Relaxed structures: Sr6SiGeO2

Hydrostatic pressure was applied to Sr6SiGeO2. The atoms and the lattice relaxed at each pressure.

Sr6SiGeO2 (Imm2), relaxed in r2SCAN (our DFT code):
{"group": "Imm2", "cell": {"a": 7.112, "b": 10.086, "c": 7.152}, "sites": [["Ge", "2a", 0, 0, 0.5046], ["O", "4d", 0, 0.25, 0], ["Si", "2b", 0, 0.5, 0.4954], ["Sr", "2a", 0, 0, 0.0614], ["Sr", "2b", 0, 0.5, 0.9386], ["Sr", "8e", 0.25, 0.2819, 0.25]]}

Sr6SiGeO2 (Imm2), relaxed in revPBE0 (our DFT code):
{"group": "Imm2", "cell": {"a": 7.156, "b": 10.149, "c": 7.19}, "sites": [["Ge", "2b", 0, 0.5, 0.5042], ["O", "4d", 0, 0.25, 0], ["Si", "2a", 0, 0, 0.4955], ["Sr", "2a", 0, 0, 0.9388], ["Sr", "2b", 0, 0.5, 0.0598], ["Sr", "8e", 0.2496, 0.2186, 0.2504]]}

Sr6SiGeO2 (Imm2), relaxed in HSE06 (VASP):
{"group": "Imm2", "cell": {"a": 7.121, "b": 10.098, "c": 7.157}, "sites": [["Ge", "2b", 0, 0.5, 0.5043], ["O", "4d", 0, 0.25, 0], ["Si", "2a", 0, 0, 0.4953], ["Sr", "2a", 0, 0, 0.9381], ["Sr", "2b", 0, 0.5, 0.0606], ["Sr", "8e", 0.2496, 0.2182, 0.2504]]}

Sr6SiGeO2 (Imm2), relaxed in rev-vdW-DF2 (CP2K):
{"group": "Imm2", "cell": {"a": 7.145, "b": 10.129, "c": 7.18}, "sites": [["Ge", "2a", 0, 0, 0.5047], ["O", "4d", 0, 0.2501, 0.9999], ["Si", "2b", 0, 0.5, 0.4935], ["Sr", "2a", 0, 0, 0.0628], ["Sr", "2b", 0, 0.5, 0.9325], ["Sr", "8e", 0.2485, 0.2838, 0.2517]]}

Sr6SiGeO2 (Imm2), at 0.5 GPa, relaxed in r2SCAN (our DFT code):
{"group": "Imm2", "cell": {"a": 7.089, "b": 10.051, "c": 7.131}, "sites": [["Ge", "2a", 0, 0, 0.5044], ["O", "4d", 0, 0.25, 0], ["Si", "2b", 0, 0.5, 0.4957], ["Sr", "2a", 0, 0, 0.061], ["Sr", "2b", 0, 0.5, 0.9391], ["Sr", "8e", 0.25, 0.2183, 0.75]]}

Sr6SiGeO2 (Imm2), at 0.5 GPa, relaxed in PBEsol (our DFT code):
{"group": "Imm2", "cell": {"a": 7.023, "b": 9.949, "c": 7.065}, "sites": [["Ge", "2a", 0, 0, 0.5045], ["O", "4d", 0, 0.25, 0], ["Si", "2b", 0, 0.5, 0.4954], ["Sr", "2a", 0, 0, 0.0616], ["Sr", "2b", 0, 0.5, 0.938], ["Sr", "8e", 0.2498, 0.2821, 0.2502]]}

Sr6SiGeO2 (Imm2), at 0.5 GPa, relaxed in revPBE0 (our DFT code):
{"group": "Imm2", "cell": {"a": 7.131, "b": 10.112, "c": 7.168}, "sites": [["Ge", "2b", 0, 0.5, 0.5039], ["O", "4d", 0, 0.25, 0], ["Si", "2a", 0, 0, 0.4957], ["Sr", "2a", 0, 0, 0.9393], ["Sr", "2b", 0, 0.5, 0.0594], ["Sr", "8e", 0.2496, 0.2188, 0.2504]]}

Sr6SiGeO2 (Imm2), at 0.5 GPa, relaxed in HSE06 (VASP):
{"group": "Imm2", "cell": {"a": 7.097, "b": 10.061, "c": 7.136}, "sites": [["Ge", "2a", 0, 0, 0.5041], ["O", "4d", 0, 0.25, 0], ["Si", "2b", 0, 0.5, 0.4955], ["Sr", "2a", 0, 0, 0.0602], ["Sr", "2b", 0, 0.5, 0.9385], ["Sr", "8e", 0.2496, 0.2816, 0.2504]]}

Sr6SiGeO2 (Imm2), at 1 GPa, relaxed in r2SCAN (our DFT code):
{"group": "Imm2", "cell": {"a": 7.067, "b": 10.018, "c": 7.111}, "sites": [["Ge", "2a", 0, 0, 0.5042], ["O", "4d", 0, 0.25, 0], ["Si", "2b", 0, 0.5, 0.4959], ["Sr", "2a", 0, 0, 0.0606], ["Sr", "2b", 0, 0.5, 0.9395], ["Sr", "8e", 0.25, 0.2186, 0.75]]}

Sr6SiGeO2 (Imm2), at 1 GPa, relaxed in PBEsol (our DFT code):
{"group": "Imm2", "cell": {"a": 7.001, "b": 9.915, "c": 7.045}, "sites": [["Ge", "2a", 0, 0, 0.5043], ["O", "4d", 0, 0.25, 0], ["Si", "2b", 0, 0.5, 0.4956], ["Sr", "2a", 0, 0, 0.0613], ["Sr", "2b", 0, 0.5, 0.9383], ["Sr", "8e", 0.2499, 0.2818, 0.2501]]}

Sr6SiGeO2 (Imm2), at 1 GPa, relaxed in revPBE0 (our DFT code):
{"group": "Imm2", "cell": {"a": 7.107, "b": 10.076, "c": 7.146}, "sites": [["Ge", "2a", 0, 0, 0.5037], ["O", "4d", 0, 0.25, 0], ["Si", "2b", 0, 0.5, 0.4959], ["Sr", "2a", 0, 0, 0.059], ["Sr", "2b", 0, 0.5, 0.9398], ["Sr", "8e", 0.2496, 0.2809, 0.2504]]}

Sr6SiGeO2 (Imm2), at 1 GPa, relaxed in HSE06 (VASP):
{"group": "Imm2", "cell": {"a": 7.074, "b": 10.028, "c": 7.116}, "sites": [["Ge", "2a", 0, 0, 0.504], ["O", "4d", 0, 0.25, 0], ["Si", "2b", 0, 0.5, 0.4957], ["Sr", "2a", 0, 0, 0.0599], ["Sr", "2b", 0, 0.5, 0.9389], ["Sr", "8e", 0.2496, 0.2814, 0.2504]]}

Sr6SiGeO2 (Imm2), at 1.5 GPa, relaxed in r2SCAN (our DFT code):
{"group": "Imm2", "cell": {"a": 7.045, "b": 9.986, "c": 7.092}, "sites": [["Ge", "2a", 0, 0, 0.504], ["O", "4d", 0, 0.25, 0], ["Si", "2b", 0, 0.5, 0.4961], ["Sr", "2a", 0, 0, 0.0603], ["Sr", "2b", 0, 0.5, 0.9398], ["Sr", "8e", 0.25, 0.2188, 0.75]]}

Sr6SiGeO2 (Imm2), at 1.5 GPa, relaxed in PBEsol (our DFT code):
{"group": "Imm2", "cell": {"a": 6.979, "b": 9.884, "c": 7.026}, "sites": [["Ge", "2a", 0, 0, 0.5041], ["O", "4d", 0, 0.25, 0], ["Si", "2b", 0, 0.5, 0.4958], ["Sr", "2a", 0, 0, 0.061], ["Sr", "2b", 0, 0.5, 0.9386], ["Sr", "8e", 0.2499, 0.2816, 0.2501]]}

Sr6SiGeO2 (Imm2), at 1.5 GPa, relaxed in revPBE0 (our DFT code):
{"group": "Imm2", "cell": {"a": 7.085, "b": 10.042, "c": 7.126}, "sites": [["Ge", "2a", 0, 0, 0.5036], ["O", "4d", 0, 0.25, 0], ["Si", "2b", 0, 0.5, 0.4961], ["Sr", "2a", 0, 0, 0.0586], ["Sr", "2b", 0, 0.5, 0.9402], ["Sr", "8e", 0.2496, 0.2806, 0.2504]]}

Sr6SiGeO2 (Imm2), at 1.5 GPa, relaxed in HSE06 (VASP):
{"group": "Imm2", "cell": {"a": 7.053, "b": 9.995, "c": 7.096}, "sites": [["Ge", "2a", 0, 0, 0.5038], ["O", "4d", 0, 0.25, 0], ["Si", "2b", 0, 0.5, 0.4959], ["Sr", "2a", 0, 0, 0.0595], ["Sr", "2b", 0, 0.5, 0.9392], ["Sr", "8e", 0.2496, 0.2812, 0.2504]]}

Sr6SiGeO2 (Imm2), at 2 GPa, relaxed in r2SCAN (our DFT code):
{"group": "Imm2", "cell": {"a": 7.025, "b": 9.955, "c": 7.073}, "sites": [["Ge", "2a", 0, 0, 0.5038], ["O", "4d", 0, 0.25, 0], ["Si", "2b", 0, 0.5, 0.4962], ["Sr", "2a", 0, 0, 0.0599], ["Sr", "2b", 0, 0.5, 0.9402], ["Sr", "8e", 0.25, 0.219, 0.75]]}

Sr6SiGeO2 (Imm2), at 2 GPa, relaxed in PBEsol (our DFT code):
{"group": "Imm2", "cell": {"a": 6.959, "b": 9.853, "c": 7.007}, "sites": [["Ge", "2a", 0, 0, 0.504], ["O", "4d", 0, 0.25, 0], ["Si", "2b", 0, 0.5, 0.496], ["Sr", "2a", 0, 0, 0.0606], ["Sr", "2b", 0, 0.5, 0.939], ["Sr", "8e", 0.2499, 0.2814, 0.2501]]}

Sr6SiGeO2 (Imm2), at 2 GPa, relaxed in revPBE0 (our DFT code):
{"group": "Imm2", "cell": {"a": 7.063, "b": 10.01, "c": 7.106}, "sites": [["Ge", "2a", 0, 0, 0.5034], ["O", "4d", 0, 0.25, 0], ["Si", "2b", 0, 0.5, 0.4963], ["Sr", "2a", 0, 0, 0.0582], ["Sr", "2b", 0, 0.5, 0.9406], ["Sr", "8e", 0.2496, 0.2804, 0.2504]]}

Sr6SiGeO2 (Imm2), at 2 GPa, relaxed in HSE06 (VASP):
{"group": "Imm2", "cell": {"a": 7.032, "b": 9.964, "c": 7.077}, "sites": [["Ge", "2a", 0, 0, 0.5037], ["O", "4d", 0, 0.25, 0], ["Si", "2b", 0, 0.5, 0.4961], ["Sr", "2a", 0, 0, 0.0593], ["Sr", "2b", 0, 0.5, 0.9395], ["Sr", "8e", 0.2496, 0.281, 0.2504]]}
